Relaxed structures from a DFT study of Cl at the Σ9 (114)[1-10] symmetric tilt grain boundary in fcc Rh

They can include metastable forms and reference structures, such as a clean host or a free molecule. Learned potentials proposed many of the starting structures, and made any amorphous part.

A slab (ClRh215, net moment 4.4 μB), relaxed in r2SCAN with the first 32 atoms held:
216
Lattice="10.7498 0 0 5.3749 11.4019 0 0 0 37.09" pbc="T T F"
Rh 3.36 7.096 17.914
Rh 6.048 7.096 17.914
Rh 8.735 7.096 17.914
Rh 11.423 7.096 17.914
Rh 2.017 0.627 18.522
Rh 4.704 0.627 18.522
Rh 7.391 0.627 18.522
Rh 10.079 0.627 18.522
Rh 4.704 5.004 19.015
Rh 7.391 5.004 19.015
Rh 10.079 5.004 19.015
Rh 12.767 5.004 19.015
Rh 4.704 8.548 19.587
Rh 7.391 8.548 19.587
Rh 10.079 8.548 19.587
Rh 12.767 8.548 19.587
Rh 3.36 2.859 19.709
Rh 6.048 2.859 19.709
Rh 8.735 2.859 19.709
Rh 11.423 2.859 19.709
Rh 6.048 10.693 20.263
Rh 8.735 10.693 20.263
Rh 11.423 10.693 20.263
Rh 14.11 10.693 20.263
Rh 3.36 6.315 20.772
Rh 6.048 6.315 20.772
Rh 8.735 6.315 20.772
Rh 11.423 6.315 20.772
Rh 2.017 1.376 21.355
Rh 4.704 1.376 21.355
Rh 7.391 1.376 21.355
Rh 10.079 1.376 21.355
Rh 3.361 5.946 6.498
Rh 6.048 5.946 6.498
Rh 8.736 5.946 6.498
Rh 11.423 5.946 6.498
Rh 3.361 3.238 7.383
Rh 6.048 3.238 7.383
Rh 8.735 3.238 7.383
Rh 11.423 3.238 7.383
Rh 4.704 7.883 7.695
Rh 7.391 7.883 7.695
Rh 10.079 7.883 7.695
Rh 12.766 7.883 7.695
Rh 2.017 0.884 7.954
Rh 4.705 0.884 7.954
Rh 7.392 0.884 7.954
Rh 10.08 0.884 7.954
Rh 4.705 5.324 8.581
Rh 7.392 5.325 8.581
Rh 10.08 5.324 8.581
Rh 12.767 5.325 8.581
Rh 6.048 9.921 8.884
Rh 8.736 9.921 8.885
Rh 11.423 9.921 8.885
Rh 14.111 9.921 8.884
Rh 2.017 2.854 9.572
Rh 4.705 2.854 9.572
Rh 7.392 2.854 9.572
Rh 10.08 2.854 9.572
Rh 6.049 7.317 9.897
Rh 8.736 7.317 9.897
Rh 11.424 7.317 9.897
Rh 14.111 7.317 9.897
Rh 2.017 0.309 10.414
Rh 4.705 0.309 10.414
Rh 7.392 0.309 10.414
Rh 10.079 0.309 10.414
Rh 3.361 4.775 10.81
Rh 6.048 4.775 10.81
Rh 8.736 4.775 10.81
Rh 11.423 4.775 10.81
Rh 4.705 9.211 11.215
Rh 7.393 9.211 11.215
Rh 10.08 9.211 11.215
Rh 12.767 9.211 11.215
Rh 3.361 2.222 11.752
Rh 6.048 2.222 11.752
Rh 8.736 2.222 11.752
Rh 11.423 2.222 11.752
Rh 4.704 6.69 12.118
Rh 7.392 6.69 12.118
Rh 10.079 6.69 12.118
Rh 12.767 6.69 12.118
Rh 6.048 11.08 12.631
Rh 8.735 11.08 12.632
Rh 11.423 11.08 12.631
Rh 14.11 11.08 12.632
Rh 2.017 4.149 13.04
Rh 4.705 4.148 13.04
Rh 7.392 4.149 13.04
Rh 10.079 4.148 13.04
Rh 6.048 8.591 13.502
Rh 8.736 8.591 13.502
Rh 11.423 8.591 13.502
Rh 14.111 8.591 13.502
Rh 2.017 1.558 13.974
Rh 4.704 1.557 13.975
Rh 7.392 1.558 13.974
Rh 10.079 1.558 13.974
Rh 3.36 6.08 14.351
Rh 6.047 6.08 14.351
Rh 8.735 6.08 14.351
Rh 11.422 6.08 14.351
Rh 7.393 10.46 14.942
Rh 10.08 10.459 14.943
Rh 12.767 10.459 14.943
Rh 15.455 10.46 14.942
Rh 3.361 3.476 15.217
Rh 6.048 3.476 15.217
Rh 8.736 3.476 15.217
Rh 11.423 3.475 15.216
Rh 4.704 7.988 15.781
Rh 7.391 7.988 15.782
Rh 10.079 7.987 15.782
Rh 12.766 7.987 15.782
Rh 0.673 0.943 16.233
Rh 3.361 0.943 16.233
Rh 6.048 0.943 16.233
Rh 8.735 0.943 16.233
Rh 4.704 5.368 16.478
Rh 7.391 5.368 16.478
Rh 10.079 5.368 16.479
Rh 12.766 5.368 16.478
Rh 2.017 2.934 17.414
Rh 4.704 2.935 17.415
Rh 7.392 2.934 17.414
Rh 10.079 2.934 17.414
Rh 6.047 9.837 17.382
Rh 8.735 9.836 17.381
Rh 11.422 9.836 17.38
Rh 14.109 9.837 17.38
Rh 2.015 4.141 21.919
Rh 4.702 4.134 21.906
Rh 7.39 4.142 21.921
Rh 10.077 4.136 21.912
Rh 6.047 8.629 21.884
Rh 8.736 8.629 21.878
Rh 11.422 8.629 21.876
Rh 14.111 8.629 21.875
Rh 6.048 11.06 22.808
Rh 8.736 11.06 22.807
Rh 11.424 11.06 22.807
Rh 14.11 11.061 22.807
Rh 4.703 6.649 23.058
Rh 12.761 6.649 23.068
Rh 7.394 6.652 23.068
Rh 10.081 6.65 23.07
Rh 3.36 2.278 23.472
Rh 6.047 2.279 23.473
Rh 8.734 2.277 23.473
Rh 11.421 2.278 23.473
Rh 4.696 9.177 24.088
Rh 7.4 9.174 24.085
Rh 10.083 9.172 24.082
Rh 12.764 9.17 24.08
Rh 3.36 4.753 24.343
Rh 6.047 4.756 24.346
Rh 8.732 4.753 24.34
Rh 11.422 4.756 24.35
Rh 2.019 0.368 24.934
Rh 4.706 0.361 24.93
Rh 7.391 0.361 24.932
Rh 10.079 0.365 24.938
Rh 6.041 7.27 25.329
Rh 8.739 7.269 25.347
Rh 14.111 7.264 25.329
Rh 11.427 7.277 25.355
Rh 2.015 2.877 25.75
Rh 4.704 2.875 25.748
Rh 10.079 2.871 25.748
Rh 7.39 2.875 25.75
Rh 6.048 9.842 26.275
Rh 8.736 9.842 26.272
Rh 11.423 9.845 26.291
Rh 14.107 9.837 26.273
Rh 4.703 5.377 26.621
Rh 7.383 5.381 26.622
Rh 10.071 5.364 26.616
Rh 12.777 5.372 26.629
Rh 0.681 0.965 27.149
Rh 3.371 0.954 27.147
Rh 8.731 0.954 27.145
Rh 6.05 0.95 27.155
Rh 4.699 7.886 27.556
Rh 7.4 7.9 27.587
Rh 10.08 7.889 27.569
Rh 12.747 7.905 27.602
Rh 3.359 3.468 27.979
Rh 6.048 3.47 27.986
Rh 8.734 3.469 27.978
Rh 11.418 3.485 27.975
Rh 7.399 10.466 28.46
Rh 10.108 10.485 28.507
Rh 12.742 10.487 28.535
Rh 15.441 10.47 28.458
Rh 3.358 6.041 28.925
Rh 6.043 6.036 28.913
Rh 8.736 6.023 28.906
Rh 11.423 6.022 28.911
Rh 2.048 1.617 29.431
Rh 4.718 1.619 29.362
Rh 7.397 1.611 29.367
Rh 10.091 1.641 29.409
Rh 8.697 8.53 29.733
Rh 6.02 8.573 29.715
Rh 11.438 8.557 29.749
Rh 14.12 8.579 29.717
Rh 2.019 4.131 30.1
Rh 4.709 4.141 30.104
Rh 7.385 4.139 30.104
Rh 10.076 4.138 30.102
Rh 6.045 11.121 30.575
Rh 8.691 11.119 30.597
Rh 14.184 11.121 30.577
Cl 10.026 9.309 31.628

A slab (Rh216, net moment 4.1 μB), relaxed in r2SCAN with the first 32 atoms held:
216
Lattice="10.7498 0 0 5.3749 11.4019 0 0 0 37.09" pbc="T T F"
Rh 3.36 7.096 17.914
Rh 6.048 7.096 17.914
Rh 8.735 7.096 17.914
Rh 11.423 7.096 17.914
Rh 2.017 0.627 18.522
Rh 4.704 0.627 18.522
Rh 7.391 0.627 18.522
Rh 10.079 0.627 18.522
Rh 4.704 5.004 19.015
Rh 7.391 5.004 19.015
Rh 10.079 5.004 19.015
Rh 12.767 5.004 19.015
Rh 4.704 8.548 19.587
Rh 7.391 8.548 19.587
Rh 10.079 8.548 19.587
Rh 12.767 8.548 19.587
Rh 3.36 2.859 19.709
Rh 6.048 2.859 19.709
Rh 8.735 2.859 19.709
Rh 11.423 2.859 19.709
Rh 6.048 10.693 20.263
Rh 8.735 10.693 20.263
Rh 11.423 10.693 20.263
Rh 14.11 10.693 20.263
Rh 3.36 6.315 20.772
Rh 6.048 6.315 20.772
Rh 8.735 6.315 20.772
Rh 11.423 6.315 20.772
Rh 2.017 1.376 21.355
Rh 4.704 1.376 21.355
Rh 7.391 1.376 21.355
Rh 10.079 1.376 21.355
Rh 3.36 5.948 6.499
Rh 6.048 5.947 6.499
Rh 8.736 5.947 6.499
Rh 11.423 5.948 6.499
Rh 3.36 3.237 7.383
Rh 6.048 3.237 7.384
Rh 8.735 3.237 7.384
Rh 11.423 3.237 7.383
Rh 4.704 7.885 7.696
Rh 7.391 7.884 7.696
Rh 10.079 7.885 7.696
Rh 12.766 7.886 7.697
Rh 2.017 0.885 7.955
Rh 4.704 0.885 7.955
Rh 7.392 0.885 7.955
Rh 10.079 0.885 7.955
Rh 4.705 5.326 8.582
Rh 7.392 5.325 8.582
Rh 10.079 5.326 8.582
Rh 12.767 5.326 8.581
Rh 6.048 9.922 8.886
Rh 8.736 9.922 8.886
Rh 11.423 9.922 8.886
Rh 14.111 9.922 8.886
Rh 2.017 2.855 9.573
Rh 4.704 2.855 9.573
Rh 7.392 2.854 9.573
Rh 10.079 2.855 9.573
Rh 6.049 7.319 9.898
Rh 8.736 7.319 9.898
Rh 11.423 7.319 9.898
Rh 14.111 7.319 9.898
Rh 2.017 0.31 10.415
Rh 4.705 0.31 10.415
Rh 7.392 0.31 10.416
Rh 10.079 0.31 10.415
Rh 3.361 4.776 10.811
Rh 6.048 4.776 10.811
Rh 8.736 4.776 10.811
Rh 11.423 4.776 10.811
Rh 4.705 9.212 11.217
Rh 7.392 9.212 11.216
Rh 10.08 9.212 11.217
Rh 12.767 9.212 11.216
Rh 3.361 2.223 11.753
Rh 6.048 2.223 11.753
Rh 8.736 2.223 11.753
Rh 11.423 2.223 11.753
Rh 4.704 6.691 12.119
Rh 7.392 6.691 12.119
Rh 10.079 6.691 12.119
Rh 12.767 6.691 12.119
Rh 6.048 11.081 12.633
Rh 8.736 11.081 12.633
Rh 11.423 11.081 12.633
Rh 14.11 11.081 12.633
Rh 2.017 4.149 13.04
Rh 4.705 4.149 13.041
Rh 7.392 4.149 13.041
Rh 10.079 4.149 13.041
Rh 6.048 8.592 13.503
Rh 8.736 8.592 13.503
Rh 11.423 8.592 13.503
Rh 14.111 8.592 13.503
Rh 2.017 1.559 13.975
Rh 4.704 1.558 13.975
Rh 7.392 1.558 13.975
Rh 10.079 1.558 13.975
Rh 3.36 6.081 14.351
Rh 6.047 6.081 14.351
Rh 8.735 6.081 14.351
Rh 11.422 6.081 14.351
Rh 7.392 10.46 14.943
Rh 10.08 10.46 14.943
Rh 12.767 10.46 14.943
Rh 15.455 10.46 14.944
Rh 3.361 3.476 15.217
Rh 6.048 3.476 15.217
Rh 8.736 3.476 15.217
Rh 11.423 3.476 15.217
Rh 4.704 7.988 15.782
Rh 7.391 7.989 15.782
Rh 10.079 7.988 15.782
Rh 12.766 7.988 15.782
Rh 0.673 0.943 16.233
Rh 3.36 0.943 16.233
Rh 6.048 0.943 16.233
Rh 8.735 0.943 16.234
Rh 4.704 5.369 16.479
Rh 7.391 5.369 16.479
Rh 10.079 5.369 16.479
Rh 12.766 5.369 16.479
Rh 2.017 2.934 17.415
Rh 4.705 2.934 17.415
Rh 7.392 2.934 17.415
Rh 10.079 2.934 17.415
Rh 6.047 9.837 17.381
Rh 8.735 9.837 17.381
Rh 11.422 9.837 17.381
Rh 14.11 9.837 17.381
Rh 2.016 4.139 21.918
Rh 4.703 4.139 21.918
Rh 7.391 4.139 21.918
Rh 10.078 4.139 21.918
Rh 6.048 8.629 21.876
Rh 8.735 8.629 21.876
Rh 11.423 8.629 21.876
Rh 14.11 8.629 21.876
Rh 6.047 11.062 22.809
Rh 8.735 11.062 22.809
Rh 11.422 11.062 22.809
Rh 14.109 11.062 22.809
Rh 4.704 6.648 23.067
Rh 7.391 6.648 23.067
Rh 10.079 6.648 23.067
Rh 12.766 6.648 23.067
Rh 3.36 2.279 23.474
Rh 6.047 2.279 23.474
Rh 8.735 2.279 23.473
Rh 11.422 2.279 23.473
Rh 4.704 9.17 24.077
Rh 7.391 9.17 24.077
Rh 10.079 9.17 24.077
Rh 12.766 9.17 24.077
Rh 3.361 4.753 24.35
Rh 6.048 4.753 24.35
Rh 8.736 4.753 24.35
Rh 11.423 4.753 24.35
Rh 2.016 0.363 24.935
Rh 4.704 0.363 24.935
Rh 7.391 0.363 24.935
Rh 10.079 0.363 24.935
Rh 6.048 7.27 25.341
Rh 8.735 7.27 25.341
Rh 11.422 7.27 25.341
Rh 14.11 7.27 25.341
Rh 2.016 2.875 25.753
Rh 4.704 2.875 25.753
Rh 7.391 2.875 25.753
Rh 10.079 2.875 25.753
Rh 6.047 9.843 26.273
Rh 8.735 9.843 26.273
Rh 11.422 9.843 26.273
Rh 14.11 9.843 26.273
Rh 4.704 5.375 26.63
Rh 7.391 5.375 26.63
Rh 10.078 5.375 26.63
Rh 12.766 5.375 26.63
Rh 0.673 0.959 27.148
Rh 3.36 0.959 27.148
Rh 6.048 0.959 27.148
Rh 8.735 0.959 27.148
Rh 4.703 7.888 27.569
Rh 7.39 7.888 27.569
Rh 10.078 7.888 27.569
Rh 12.765 7.888 27.569
Rh 3.36 3.464 27.984
Rh 6.047 3.464 27.984
Rh 8.735 3.464 27.984
Rh 11.422 3.464 27.984
Rh 7.392 10.46 28.474
Rh 10.079 10.46 28.474
Rh 12.767 10.46 28.474
Rh 15.454 10.46 28.474
Rh 3.36 6.038 28.925
Rh 6.048 6.038 28.925
Rh 8.735 6.038 28.925
Rh 11.423 6.038 28.925
Rh 2.017 1.624 29.427
Rh 4.705 1.624 29.427
Rh 7.392 1.624 29.427
Rh 10.079 1.624 29.427
Rh 6.048 8.569 29.725
Rh 8.736 8.569 29.725
Rh 11.423 8.569 29.725
Rh 14.11 8.569 29.725
Rh 2.017 4.142 30.102
Rh 4.704 4.142 30.102
Rh 7.391 4.142 30.102
Rh 10.079 4.142 30.102
Rh 6.048 11.108 30.59
Rh 8.735 11.108 30.59
Rh 11.423 11.108 30.59
Rh 14.11 11.108 30.59
